Relaxed structures from a DFT study of an O vacancy near the interface of monoclinic HfO2(001) on amorphous SiO2

They can include metastable forms and reference structures, such as a clean host or a free molecule. Learned potentials proposed many of the starting structures, and made any amorphous part.

A periodic cell (Hf50O177Si39, charge -2), relaxed in r2SCAN:
266
Lattice="11.4649 0 0 0.1224 11.5557 0 0 0 26.6217" pbc="T T T"
O 0.568 4.102 0.019
O 2.931 8.593 0.031
O 10.512 1.828 0.079
O 7.979 8.913 0.117
O 1.214 6.714 0.192
O 3.581 11.342 0.216
O 6.034 4.184 0.357
O 0.635 9.265 0.527
O 7.51 0.337 0.592
O 9.648 5.292 0.58
O 5.524 7.101 0.659
Hf 5.698 11.493 0.662
Hf 3.631 6.773 0.883
Hf 10.039 9.042 0.984
Hf 1.073 2.243 1.145
Hf 7.671 4.516 1.236
Hf 9.19 0.864 1.373
Hf 4.558 3.162 1.419
Hf 2.46 10.106 1.505
Hf 0.157 5.565 1.572
Hf 6.85 8.059 1.663
O 1.242 0.307 1.771
O 8.305 2.724 1.81
O 3.667 5.002 1.875
O 5.87 9.792 1.897
O 10.651 7.36 2.004
O 5.459 1.457 2.383
O 7.769 6.238 2.438
O 10.161 10.726 2.389
O 0.968 3.805 2.541
O 3.316 8.354 2.545
O 10.867 1.763 2.748
O 8.645 8.712 2.727
O 6.411 4.102 2.894
O 1.631 6.307 2.864
O 3.827 10.95 2.861
O 8.164 0.589 3.287
O 10.351 5.128 3.252
O 1.263 9.748 3.267
O 3.676 2.954 3.397
O 5.893 7.606 3.467
Hf 0.239 0.031 3.613
Hf 7.162 2.326 3.669
Hf 2.632 4.679 3.718
Hf 9.515 6.979 3.683
Hf 4.846 9.374 3.74
Hf 3.989 1.07 4.031
Hf 10.897 3.348 4.108
Hf 1.783 7.969 4.098
Hf 8.691 10.346 4.074
Hf 6.34 5.737 4.167
O 1.95 0.842 4.411
O 8.88 3.044 4.518
O 4.347 5.455 4.52
O 6.676 10.044 4.471
O 11.237 7.588 4.57
O 10.565 10.568 5.044
O 5.89 1.326 5.053
O 1.324 3.644 5.122
O 8.237 5.945 5.122
O 3.656 8.268 5.163
O 11.164 1.483 5.357
O 6.615 3.796 5.421
O 2.076 6.089 5.441
O 8.96 8.401 5.388
O 4.396 10.736 5.381
O 1.378 8.988 5.933
O 8.302 11.323 5.935
O 3.616 2.014 5.968
O 10.518 4.394 5.968
O 5.98 6.636 6.08
Hf 1.607 1.755 6.28
Hf 8.507 4.065 6.326
Hf 10.867 8.636 6.326
Hf 6.303 10.981 6.288
Hf 3.949 6.376 6.377
Hf 9.928 0.43 6.692
Hf 5.338 2.759 6.71
Hf 3.122 9.666 6.734
Hf 0.781 5.07 6.773
Hf 7.729 7.365 6.782
O 2.136 11.449 7.049
O 8.989 2.248 7.147
O 6.744 9.147 7.127
O 4.375 4.544 7.154
O 11.323 6.867 7.242
O 6.233 1.065 7.676
O 1.671 3.371 7.733
O 10.895 10.295 7.651
O 8.593 5.671 7.779
O 4.022 7.981 7.782
O 0.116 1.307 7.969
O 7.039 3.642 8.012
O 4.798 10.538 7.951
O 2.461 5.94 8.062
O 9.369 8.209 8.056
O 8.837 0.09 8.53
O 2.019 9.309 8.524
O 4.311 2.451 8.579
O 11.165 4.715 8.641
O 6.682 7.046 8.708
Hf 7.926 1.883 8.895
Hf 5.684 8.82 8.938
Hf 1.099 11.121 8.871
Hf 3.332 4.219 8.972
Hf 10.245 6.523 9.063
Hf 4.723 0.608 9.283
Hf 9.393 9.852 9.348
Hf 0.18 2.903 9.372
Hf 7.118 5.214 9.42
Hf 2.505 7.566 9.446
O 2.722 0.258 9.68
O 7.412 9.534 9.751
O 9.654 2.441 9.884
O 5.109 4.911 9.868
O 0.54 7.117 9.93
O 11.267 10.127 10.213
O 6.607 0.835 10.264
O 2.038 3.172 10.325
O 8.97 5.381 10.412
O 4.433 7.736 10.41
O 7.341 3.295 10.545
O 5.151 10.23 10.526
O 0.475 0.993 10.561
O 2.833 5.597 10.651
O 9.701 7.903 10.763
O 4.334 1.604 11.1
O 2.113 8.851 11.126
O 8.98 10.96 11.153
O 11.266 3.878 11.276
Hf 2.331 1.206 11.531
O 6.725 6.126 11.548
Hf 9.224 3.63 11.582
Hf 4.722 5.928 11.623
Hf 7.074 10.451 11.61
Hf 0.122 8.25 11.718
Hf 6.149 2.191 11.792
Hf 10.766 11.533 11.832
Hf 3.857 9.468 11.902
Hf 1.569 4.586 12.037
Hf 8.426 7.024 12.38
O 7.553 8.762 12.406
O 3.035 11.146 12.383
O 5.02 3.845 12.487
O 1.468 6.879 12.58
O 11.021 9.838 12.727
O 9.655 1.65 12.807
O 7.219 0.663 12.89
O 2.549 2.883 12.867
O 4.008 7.737 13.033
O 7.621 3.07 13.06
O 9.368 4.934 13.09
O 5.467 10.493 13.1
O 0.698 0.654 13.169
O 10.495 7.073 13.221
O 3.305 5.402 13.276
Si 4.015 3.093 13.542
O 4.786 1.586 13.638
Si 8.263 1.7 13.646
Si 2.723 6.887 13.596
O 0.499 4.785 13.683
Si 10.596 5.569 13.951
Si 5.034 0.031 14.248
O 1.6 9.804 14.284
O 8.057 6.895 14.372
Si 0.831 11.271 14.472
O 3.928 3.55 15.047
O 2.293 7.381 15.086
O 3.936 11.016 15.106
O 10.789 11.015 15.075
O 8.216 1.661 15.274
O 6.15 0.214 15.395
O 10.362 5.317 15.545
Si 1.599 8.774 15.549
O 8.942 9.104 15.512
O 1.523 0.389 15.73
Si 8.224 7.65 15.764
O 11.512 8.622 15.962
Si 10.331 9.752 15.993
Si 6.907 1.357 16.23
Si 2.9 11.096 16.325
O 6.012 2.709 16.439
O 6.778 7.827 16.449
Si 4.627 3.567 16.485
O 2.436 9.572 16.701
O 4.82 5.131 16.823
O 9.07 6.922 16.977
Si 10.249 5.822 17.073
O 3.526 2.942 17.476
O 0.199 6.471 17.516
O 10.17 10.278 17.495
O 3.408 0.294 17.597
O 7.236 0.747 17.689
O 4.581 7.671 17.702
Si 6.095 8.279 17.826
O 6.317 9.87 17.907
Si 4.223 6.105 17.978
O 2.644 5.91 18.159
O 9.963 4.705 18.259
Si 3.065 1.687 18.364
O 1.48 1.728 18.646
Si 7.033 11.073 18.723
Si 1.207 6.31 18.76
Si 10.047 10.553 19.066
O 6.67 7.652 19.222
O 4.992 5.627 19.313
O 10.735 0.35 19.39
O 8.457 10.673 19.401
O 1.324 7.694 19.555
O 3.957 1.766 19.691
Si 10.666 4.372 19.722
O 0.617 5.166 19.74
Si 0.365 1.459 19.8
O 10.73 9.347 19.905
O 5.946 11.434 19.85
O 10.978 2.812 19.954
Si 6.151 6.406 20.123
O 1.796 10.105 20.324
O 7.385 5.426 20.409
Si 0.727 8.879 20.454
Si 4.801 0.808 20.682
O 9.77 4.809 20.998
O 1.185 0.985 21.128
O 5.789 1.727 21.545
O 5.461 6.83 21.533
Si 2.176 11.196 21.481
O 3.779 11.499 21.466
Si 8.307 4.963 21.661
O 5.247 4.217 22.039
O 0.587 8.401 21.994
O 7.723 3.543 22.245
Si 6.198 2.976 22.478
Si 5.022 5.711 22.632
O 8.271 6.139 22.795
O 1.67 10.532 22.864
O 3.515 5.804 23.119
Si 0.762 9.256 23.376
O 5.957 5.883 23.937
O 10.773 9.707 23.892
O 5.945 2.435 23.974
Si 7.37 6.622 24.086
O 10.372 0.625 24.302
O 1.545 4.854 24.264
O 7.17 8.206 24.275
O 11.188 3 24.388
O 3.636 0.984 24.46
Si 3.109 5.052 24.518
O 8.36 10.461 24.485
O 1.335 8.304 24.552
O 3.796 3.602 24.724
O 10.575 5.473 24.766
Si 9.916 10.745 24.781
Si 4.603 2.211 24.893
Si 0.255 4.374 25.046
Si 11.204 1.634 25.236
Si 7.335 9.486 25.296
O 8.072 6.05 25.437
Si 2.704 11.549 25.354
O 3.512 5.959 25.745
O 5.997 10.268 25.686
O 1.294 1.369 25.751
Si 9.645 6.212 25.847
O 10.131 7.715 26.029
Si 1.413 8.195 26.169
O 5.088 1.849 26.403
O 10.057 10.732 26.396

A periodic cell (Hf50O177Si39, charge +2), relaxed in r2SCAN:
266
Lattice="11.4649 0 0 0.1224 11.5557 0 0 0 26.6217" pbc="T T T"
O 0.515 4.177 0.02
O 2.958 8.635 0.029
O 10.204 1.97 0.173
O 1.153 6.833 0.196
O 6.33 4.215 0.327
O 0.703 9.436 0.424
O 7.283 0.349 0.523
O 9.666 5.39 0.545
Hf 3.447 6.711 0.944
O 5.346 6.958 0.911
Hf 0.635 2.172 1.078
Hf 10.264 9.124 1.148
Hf 5.539 0.044 1.242
Hf 7.923 4.51 1.315
Hf 9.002 0.781 1.405
Hf 4.971 3.389 1.539
Hf 6.84 8.003 1.528
Hf 0.177 5.576 1.584
Hf 2.487 10.105 1.565
O 1.403 0.408 1.714
O 3.614 4.819 1.718
O 8.295 2.673 1.929
O 5.99 9.764 1.981
O 10.787 7.404 2.06
O 7.804 6.231 2.426
O 10.179 10.78 2.434
O 5.582 1.566 2.537
O 0.946 3.758 2.479
O 3.322 8.435 2.561
O 8.663 8.716 2.623
O 10.835 1.722 2.7
O 1.808 6.281 2.744
O 3.997 11.07 2.699
O 6.408 4.076 2.899
O 3.561 2.831 3.195
O 10.335 5.115 3.184
O 1.259 9.759 3.165
O 8.043 0.506 3.258
O 5.963 7.618 3.475
Hf 0.256 0.054 3.666
Hf 2.647 4.595 3.702
Hf 9.525 7.003 3.7
Hf 7.235 2.332 3.828
Hf 4.915 9.33 3.787
Hf 10.936 3.364 4.146
Hf 1.817 7.936 4.138
Hf 8.697 10.298 4.138
Hf 3.99 1.103 4.151
Hf 6.362 5.775 4.205
O 1.993 0.749 4.444
O 4.367 5.374 4.456
O 6.7 10.017 4.518
O 8.959 3.008 4.557
O 11.278 7.548 4.569
O 10.604 10.59 5.029
O 5.903 1.334 5.119
O 1.365 3.636 5.081
O 8.277 5.961 5.109
O 3.692 8.245 5.151
O 11.211 1.492 5.325
O 9.004 8.418 5.342
O 4.413 10.735 5.343
O 6.693 3.787 5.435
O 2.1 6.096 5.388
O 3.626 2.097 5.935
O 10.564 4.423 5.926
O 1.408 9.022 5.866
O 8.326 11.338 5.923
O 5.992 6.626 6.055
Hf 1.62 1.745 6.339
Hf 6.32 10.973 6.35
Hf 8.559 4.072 6.399
Hf 3.96 6.357 6.396
Hf 10.906 8.629 6.355
Hf 9.952 0.433 6.741
Hf 5.389 2.769 6.787
Hf 0.816 5.084 6.813
Hf 7.752 7.362 6.823
Hf 3.15 9.661 6.768
O 6.78 9.138 7.125
O 2.201 11.462 7.061
O 9.042 2.26 7.17
O 4.432 4.552 7.159
O 11.386 6.885 7.249
O 10.933 10.284 7.635
O 6.264 1.048 7.705
O 1.692 3.362 7.714
O 8.63 5.664 7.777
O 4.049 7.958 7.763
O 4.823 10.521 7.94
O 0.148 1.294 7.959
O 7.071 3.625 8.035
O 2.493 5.918 8.039
O 9.398 8.201 8.021
O 8.871 0.082 8.523
O 2.033 9.29 8.494
O 4.32 2.436 8.564
O 11.187 4.71 8.616
O 6.714 7.032 8.686
Hf 1.135 11.116 8.908
Hf 7.962 1.874 8.957
Hf 3.368 4.217 9.009
Hf 5.711 8.807 8.974
Hf 10.272 6.525 9.101
Hf 4.747 0.599 9.331
Hf 0.199 2.905 9.409
Hf 9.423 9.83 9.386
Hf 7.141 5.212 9.488
Hf 2.537 7.558 9.485
O 2.751 0.246 9.688
O 7.435 9.534 9.743
O 9.687 2.427 9.903
O 5.137 4.88 9.891
O 0.578 7.085 9.939
O 11.307 10.133 10.209
O 6.639 0.843 10.289
O 2.07 3.182 10.313
O 9.017 5.378 10.417
O 4.48 7.734 10.4
O 5.18 10.234 10.529
O 0.506 0.996 10.565
O 7.382 3.294 10.578
O 2.877 5.61 10.657
O 9.737 7.929 10.717
O 4.359 1.619 11.097
O 2.158 8.838 11.111
O 9.016 10.962 11.145
O 11.297 3.871 11.274
O 6.755 6.108 11.527
Hf 2.354 1.205 11.566
Hf 9.258 3.615 11.64
Hf 7.107 10.464 11.633
Hf 4.746 5.907 11.676
Hf 0.156 8.247 11.731
Hf 6.175 2.192 11.846
Hf 3.906 9.46 11.927
Hf 10.798 11.541 11.863
Hf 1.6 4.591 12.067
Hf 8.44 7.022 12.421
O 7.576 8.76 12.385
O 3.066 11.131 12.363
O 5.048 3.85 12.537
O 1.504 6.881 12.599
O 11.043 9.829 12.715
O 9.684 1.655 12.828
O 7.261 0.658 12.909
O 2.581 2.885 12.869
O 4.053 7.692 13.012
O 7.654 3.062 13.095
O 9.394 4.937 13.119
O 5.499 10.498 13.103
O 0.751 0.654 13.171
O 10.509 7.075 13.18
O 3.32 5.383 13.307
O 4.819 1.579 13.632
Si 4.032 3.085 13.591
Si 2.756 6.881 13.625
Si 8.297 1.692 13.695
O 0.513 4.779 13.674
Si 10.631 5.593 13.961
Si 5.072 0.027 14.274
O 1.644 9.821 14.287
O 8.041 6.896 14.37
Si 0.887 11.292 14.501
O 3.897 3.471 15.11
O 2.345 7.404 15.099
O 3.962 11.008 15.103
O 10.831 11.024 15.055
O 8.247 1.645 15.316
O 6.182 0.217 15.415
O 8.989 9.079 15.458
O 10.462 5.436 15.556
Si 1.641 8.796 15.563
O 1.576 0.41 15.753
Si 8.214 7.667 15.766
O 11.549 8.631 15.947
Si 10.358 9.752 15.963
Si 6.926 1.355 16.275
Si 2.954 11.111 16.35
O 6.044 2.721 16.447
O 6.771 7.919 16.429
Si 4.648 3.562 16.53
O 2.465 9.594 16.723
O 4.794 5.147 16.796
O 9.009 6.899 16.982
Si 10.249 5.873 17.096
O 10.151 10.284 17.456
O 3.514 0.299 17.603
O 3.618 2.95 17.603
O 7.21 0.739 17.741
O 0.106 6.615 17.666
O 4.58 7.676 17.698
Si 6.093 8.272 17.84
Si 4.177 6.119 17.946
O 6.289 9.858 18.023
O 2.589 5.981 18.097
O 10.004 4.649 18.173
Si 3.161 1.656 18.434
O 1.577 1.637 18.705
Si 1.19 6.313 18.818
Si 7.051 11.062 18.787
Si 10.066 10.505 19.035
O 6.679 7.554 19.194
O 4.897 5.601 19.301
O 10.823 0.242 19.411
O 8.494 10.656 19.417
Si 10.703 4.274 19.618
O 0.652 5.063 19.694
Si 0.415 1.384 19.803
O 4.015 1.694 19.798
O 1.345 7.587 19.792
O 10.736 9.254 19.824
O 10.999 2.719 19.876
O 6.038 11.436 19.991
Si 6.124 6.309 20.067
O 7.314 5.257 20.322
Si 0.674 8.845 20.514
O 1.769 10.05 20.483
Si 4.821 0.73 20.803
O 9.763 4.68 20.875
O 1.184 0.957 21.197
Si 8.301 4.775 21.505
O 5.485 6.719 21.52
Si 2.167 11.182 21.576
O 3.782 11.416 21.578
O 5.694 1.567 21.869
O 7.735 3.37 22.145
O 5.235 4.106 22.094
O 0.376 8.54 22.091
Si 6.231 2.913 22.553
Si 5.015 5.624 22.614
O 8.312 5.9 22.686
O 3.509 5.738 23.136
O 1.716 10.595 23.058
Si 0.664 9.381 23.428
O 7.297 8.086 23.798
O 5.959 5.812 23.925
Si 7.415 6.476 23.891
O 10.76 9.892 24.109
O 6.104 2.641 24.179
O 1.484 4.717 24.226
O 9.955 0.786 24.43
O 4.183 0.893 24.36
O 5.62 10.036 24.442
O 8.189 10.456 24.428
O 10.728 3.273 24.503
Si 3.037 5.01 24.506
O 1.327 8.416 24.559
O 3.695 3.528 24.762
Si 7.11 9.318 24.809
O 10.738 5.87 24.872
Si 9.695 10.827 24.867
Si 4.74 2.354 24.999
Si 4.591 11.057 25.023
Si 0.15 4.517 25.053
Si 10.846 1.843 25.239
O 8.095 6.086 25.319
O 0.887 1.558 25.752
O 3.381 5.915 25.769
Si 9.583 6.388 25.857
Si 1.451 8.266 26.14
O 9.732 7.934 26.246
O 7.127 8.887 26.347
O 9.776 10.767 26.507
O 4.154 10.925 26.536
O 4.832 1.985 26.606

A periodic cell (Hf50O177Si39), relaxed in r2SCAN:
266
Lattice="11.4649 0 0 0.1224 11.5557 0 0 0 26.6217" pbc="T T T"
O 10.214 1.932 0.131
O 1.166 6.709 0.136
O 7.898 8.884 0.108
O 3.758 11.017 0.086
O 6.366 4.239 0.345
O 9.699 5.352 0.475
O 0.626 9.33 0.509
O 7.343 0.304 0.608
O 5.411 7.114 0.611
Hf 3.531 6.696 0.789
Hf 10.017 9.041 1.008
Hf 5.566 11.49 1.005
Hf 0.635 2.121 1.059
Hf 7.974 4.48 1.305
Hf 9.032 0.742 1.397
Hf 2.488 10.082 1.439
Hf 4.997 3.341 1.516
Hf 0.175 5.544 1.538
Hf 6.823 7.935 1.628
O 1.327 0.349 1.734
O 3.755 4.917 1.811
O 8.319 2.645 1.921
O 5.958 9.708 1.938
O 10.677 7.345 1.988
O 0.954 3.727 2.445
O 7.782 6.171 2.445
O 10.152 10.677 2.405
O 5.583 1.486 2.471
O 3.329 8.391 2.509
O 10.824 1.696 2.691
O 8.637 8.642 2.717
O 3.998 11.022 2.715
O 1.731 6.247 2.772
O 6.415 4.018 2.903
O 3.537 2.803 3.121
O 10.308 5.058 3.149
O 1.314 9.749 3.238
O 8.126 0.495 3.312
O 5.875 7.528 3.445
Hf 0.392 11.542 3.618
Hf 2.65 4.59 3.665
Hf 9.545 6.955 3.69
Hf 4.875 9.328 3.735
Hf 7.229 2.264 3.782
Hf 4.002 1.072 4.058
Hf 10.926 3.32 4.106
Hf 1.819 7.938 4.076
Hf 8.706 10.258 4.117
Hf 6.351 5.699 4.206
O 1.988 0.752 4.415
O 8.942 2.992 4.549
O 4.365 5.299 4.512
O 11.277 7.535 4.543
O 6.689 9.965 4.499
O 10.597 10.545 5.032
O 5.892 1.292 5.091
O 1.348 3.611 5.054
O 8.26 5.92 5.109
O 3.682 8.219 5.129
O 11.199 1.458 5.318
O 4.398 10.705 5.335
O 6.677 3.752 5.434
O 2.1 6.058 5.393
O 9.005 8.369 5.375
O 3.625 2.088 5.889
O 10.555 4.399 5.91
O 1.408 8.964 5.886
O 8.317 11.286 5.937
O 5.987 6.607 6.05
Hf 1.624 1.723 6.285
Hf 10.907 8.605 6.335
Hf 6.309 10.941 6.31
Hf 8.552 4.043 6.368
Hf 3.95 6.333 6.377
Hf 9.947 0.402 6.706
Hf 5.364 2.74 6.749
Hf 3.141 9.635 6.733
Hf 0.81 5.056 6.771
Hf 7.747 7.338 6.8
O 2.188 11.439 7.044
O 6.768 9.112 7.125
O 9.03 2.229 7.157
O 4.432 4.535 7.175
O 11.363 6.849 7.235
O 10.924 10.263 7.632
O 6.251 1.032 7.686
O 1.686 3.347 7.694
O 8.617 5.645 7.769
O 4.038 7.945 7.756
O 0.141 1.278 7.948
O 4.817 10.505 7.933
O 7.067 3.608 8.026
O 2.481 5.905 8.04
O 9.392 8.18 8.041
O 8.869 0.066 8.523
O 4.299 2.413 8.547
O 2.031 9.281 8.495
O 11.177 4.689 8.607
O 6.7 7.015 8.689
Hf 7.954 1.856 8.928
Hf 1.125 11.1 8.882
Hf 3.357 4.202 8.989
Hf 5.703 8.792 8.952
Hf 10.264 6.501 9.079
Hf 4.74 0.582 9.302
Hf 0.191 2.885 9.376
Hf 9.411 9.819 9.366
Hf 7.133 5.191 9.454
Hf 2.525 7.547 9.459
O 2.741 0.233 9.678
O 7.424 9.52 9.745
O 9.676 2.419 9.892
O 5.127 4.87 9.888
O 0.562 7.083 9.927
O 11.291 10.116 10.203
O 6.625 0.828 10.275
O 2.052 3.166 10.303
O 9 5.356 10.398
O 4.46 7.721 10.394
O 5.168 10.222 10.523
O 0.494 0.979 10.55
O 7.369 3.279 10.563
O 2.86 5.592 10.651
O 9.719 7.9 10.743
O 4.349 1.612 11.083
O 2.14 8.832 11.106
O 9.002 10.947 11.148
O 11.285 3.867 11.266
Hf 2.344 1.204 11.539
O 6.745 6.11 11.539
Hf 9.246 3.616 11.613
Hf 7.089 10.457 11.621
Hf 4.736 5.909 11.653
Hf 0.138 8.239 11.719
Hf 6.161 2.188 11.82
Hf 10.787 11.53 11.844
Hf 3.881 9.461 11.909
Hf 1.579 4.588 12.053
Hf 8.43 7.027 12.419
O 7.554 8.761 12.397
O 3.05 11.136 12.361
O 5.036 3.851 12.516
O 1.485 6.873 12.585
O 11.045 9.827 12.713
O 9.671 1.648 12.812
O 7.242 0.658 12.897
O 2.569 2.888 12.857
O 4.03 7.712 13.016
O 7.64 3.062 13.077
O 9.374 4.942 13.104
O 5.475 10.502 13.107
O 0.735 0.671 13.155
O 10.501 7.076 13.206
O 3.308 5.395 13.298
O 4.805 1.59 13.625
Si 4.021 3.095 13.57
Si 2.736 6.89 13.613
Si 8.283 1.693 13.672
O 0.495 4.78 13.677
Si 10.607 5.583 13.965
Si 5.053 0.041 14.268
O 1.628 9.85 14.289
O 8.057 6.935 14.392
Si 0.867 11.319 14.488
O 10.808 11.062 15.037
O 3.896 3.507 15.083
O 2.308 7.426 15.084
O 3.943 11.06 15.123
O 8.236 1.657 15.296
O 6.171 0.233 15.405
O 8.967 9.145 15.496
O 10.403 5.385 15.561
Si 1.621 8.824 15.56
O 1.542 0.436 15.751
Si 8.231 7.708 15.784
O 11.53 8.685 15.965
Si 10.346 9.814 15.982
Si 6.914 1.38 16.253
O 6.036 2.749 16.415
Si 2.922 11.148 16.36
Si 4.642 3.592 16.505
O 6.795 7.921 16.476
O 2.455 9.618 16.717
O 4.804 5.173 16.786
O 9.068 6.965 16.985
Si 10.265 5.889 17.093
O 10.17 10.381 17.467
O 3.44 0.34 17.631
O 3.6 2.981 17.561
O 0.186 6.579 17.561
O 7.194 0.789 17.729
O 4.589 7.705 17.7
Si 6.094 8.321 17.864
Si 4.212 6.141 17.954
O 6.295 9.911 18
O 2.63 5.978 18.134
O 9.992 4.751 18.257
Si 3.134 1.722 18.443
O 1.55 1.774 18.729
Si 1.217 6.388 18.784
Si 7.031 11.121 18.787
Si 10.068 10.63 19.046
O 4.961 5.632 19.292
O 6.649 7.655 19.253
O 10.775 0.41 19.398
O 8.485 10.737 19.411
O 1.367 7.753 19.616
Si 10.69 4.429 19.722
Si 0.393 1.519 19.841
O 4.032 1.787 19.773
O 0.634 5.234 19.755
O 10.759 9.403 19.848
O 11.005 2.873 19.973
O 5.996 11.481 19.968
Si 6.116 6.391 20.121
O 7.344 5.395 20.391
O 1.802 10.172 20.438
Si 0.726 8.952 20.466
Si 4.831 0.833 20.807
O 9.775 4.881 20.984
O 1.166 1.055 21.205
O 5.417 6.78 21.547
O 3.641 0.007 21.574
Si 8.305 4.987 21.627
Si 2.157 11.277 21.587
O 5.795 1.685 21.776
O 0.494 8.516 22.015
O 5.3 4.174 22.104
O 7.791 3.562 22.264
Si 6.291 2.986 22.592
Si 5.012 5.665 22.656
O 8.22 6.196 22.738
O 1.605 10.66 22.996
O 3.5 5.665 23.157
Si 0.671 9.367 23.38
O 10.701 9.838 23.943
O 5.931 5.887 23.972
Si 7.333 6.656 24.032
O 6.151 2.609 24.172
O 1.521 4.567 24.181
O 10.029 0.741 24.339
O 7.045 8.231 24.254
O 10.783 3.151 24.431
O 4.368 0.66 24.474
Si 3.078 4.797 24.469
O 8.224 10.468 24.527
O 3.72 3.311 24.615
O 1.243 8.407 24.552
O 10.719 5.676 24.714
Si 9.764 10.805 24.813
Si 4.783 2.134 24.949
Si 0.182 4.39 24.998
Si 4.197 10.615 24.969
Si 10.889 1.758 25.216
Si 7.236 9.458 25.307
O 8.134 6.156 25.353
O 5.874 10.257 25.715
O 0.918 1.481 25.76
O 3.431 5.635 25.783
Si 9.689 6.322 25.752
O 10.153 7.824 26.01
Si 1.317 8.205 26.141
O 9.938 10.781 26.442
O 4.887 1.98 26.599
O 0.517 4.104 26.602
O 2.862 8.527 26.609
